Relaxed structures: Pm-3m RbAu(110) on Pnma LaRhO3(001)

2 cells of RbAu(110) on 1 of LaRhO3(001), with [1-10] along [100]; the film is strained by +0.0% and −2.6% in the plane and +1.2% along its normal. The learned potential PET-MAD placed the film on the substrate, for up to three pairs of terminations. DFT then relaxed up to 6 Å on each side of the interface, with the rest of the substrate held and the rest of the film rigid, and the same atoms of each slab alone.

The interface (16 Au, 16 La, 48 O, 16 Rb and 16 Rh atoms), relaxed in r2SCAN+rVV10:
112
Lattice="5.7208 0 0 0 7.8813 0 0 0 57.6" pbc="T T F"
O 0.982 4.111 7.172
O 0.984 7.739 7.17
O 2.727 1.978 7.687
La 0.284 1.984 7.988
La 5.539 5.925 7.972
Rh 2.677 0.033 8.187
Rh 2.677 3.927 8.19
O 3.069 5.92 8.388
O 4.553 0.377 9.14
O 4.543 3.576 9.144
O 1.75 0.349 9.903
O 1.717 3.548 9.878
O 0.168 5.913 10.267
La 3.262 1.971 10.74
Rh 5.713 0.002 10.818
Rh 5.709 3.942 10.818
La 2.562 5.909 10.865
O 5.594 1.973 11.382
O 3.999 4.339 11.912
O 4.007 7.477 11.915
O 1.146 4.331 12.51
O 1.146 7.491 12.51
O 2.73 1.97 13.051
La 5.374 5.911 13.505
Rh 2.86 0 13.588
Rh 2.86 3.941 13.588
La 0.347 1.97 13.671
O 2.991 5.911 14.125
O 4.575 0.39 14.666
O 4.575 3.55 14.666
O 1.715 0.39 15.267
O 1.715 3.55 15.267
O 0.131 5.911 15.808
Rh 0 0 16.345
La 3.208 1.97 16.262
Rh 0 3.941 16.345
La 2.513 5.911 16.427
O 5.59 1.97 16.882
O 4.006 4.331 17.422
O 4.006 7.491 17.422
O 1.146 4.331 18.024
O 1.146 7.491 18.024
O 2.73 1.97 18.565
La 5.374 5.911 19.019
Rh 2.86 0 19.102
Rh 2.86 3.941 19.102
La 0.347 1.97 19.184
O 2.991 5.911 19.638
O 4.575 0.39 20.179
O 4.575 3.55 20.179
O 1.715 0.39 20.781
O 1.715 3.55 20.781
O 0.131 5.911 21.322
La 3.208 1.97 21.776
Rh 0 0 21.858
Rh 0 3.941 21.858
La 2.513 5.911 21.941
O 5.59 1.97 22.395
O 4.006 4.331 22.936
O 4.006 7.491 22.936
O 1.151 4.331 23.519
O 1.152 7.492 23.519
O 2.726 1.971 24.095
Rh 2.853 3.943 24.611
La 5.411 5.911 24.566
Rh 2.854 7.88 24.611
La 0.335 1.971 24.715
O 2.988 5.912 25.118
O 4.577 0.332 25.639
O 4.577 3.61 25.639
O 1.651 0.371 26.256
O 1.651 3.572 26.257
O 0.126 5.912 26.907
La 3.096 1.972 27.273
Rh 5.582 0.019 27.39
Rh 5.582 3.924 27.39
La 2.553 5.913 27.384
O 5.42 1.972 27.869
O 3.832 4.117 28.361
O 3.833 7.708 28.361
Au 1.341 0.044 29.698
Au 1.341 3.9 29.698
Rb 4.406 1.971 30.386
Rb 4.45 5.913 30.353
Rb 1.421 1.972 33.021
Rb 1.428 5.912 32.96
Au 4.269 0 33.211
Au 4.269 3.943 33.211
Au 1.43 0.001 35.966
Rb 4.291 1.971 35.966
Au 1.43 3.942 35.966
Rb 4.291 5.912 35.966
Au 4.291 0.001 38.862
Rb 1.43 1.971 38.862
Au 4.291 3.942 38.862
Rb 1.43 5.912 38.862
Au 1.43 0.001 41.758
Rb 4.291 1.971 41.758
Au 1.43 3.942 41.758
Rb 4.291 5.912 41.758
Au 4.291 0.001 44.654
Rb 1.43 1.971 44.654
Au 4.291 3.942 44.654
Rb 1.43 5.912 44.654
Rb 4.294 1.969 47.487
Rb 4.294 5.91 47.487
Au 1.435 0.002 47.56
Au 1.435 3.942 47.56
Au 4.288 0.002 50.275
Au 4.288 3.943 50.275
Rb 1.432 1.969 50.443
Rb 1.432 5.91 50.443

The strained slab of Pm-3m RbAu(110) alone (16 Au and 16 Rb atoms), relaxed in r2SCAN+rVV10:
32
Lattice="5.7208 0 0 0 7.8813 0 0 0 33.6" pbc="T T F"
Rb 4.312 1.969 6.667
Rb 4.312 5.909 6.667
Au 1.447 0.001 6.832
Au 1.447 3.942 6.832
Au 4.31 0.001 9.55
Au 4.31 3.941 9.55
Rb 1.45 1.969 9.621
Rb 1.45 5.91 9.621
Au 1.449 0.001 12.456
Rb 4.309 1.971 12.456
Au 1.449 3.941 12.456
Rb 4.309 5.912 12.456
Au 4.309 0.001 15.352
Rb 1.449 1.971 15.352
Au 4.309 3.941 15.352
Rb 1.449 5.912 15.352
Au 1.449 0.001 18.248
Rb 4.309 1.971 18.248
Au 1.449 3.941 18.248
Rb 4.309 5.912 18.248
Au 4.309 0.001 21.144
Rb 1.449 1.971 21.144
Au 4.309 3.941 21.144
Rb 1.449 5.912 21.144
Rb 4.312 1.968 23.977
Rb 4.312 5.909 23.977
Au 1.454 0.001 24.05
Au 1.454 3.942 24.05
Au 4.307 0.002 26.765
Au 4.307 3.942 26.765
Rb 1.451 1.969 26.933
Rb 1.451 5.909 26.933
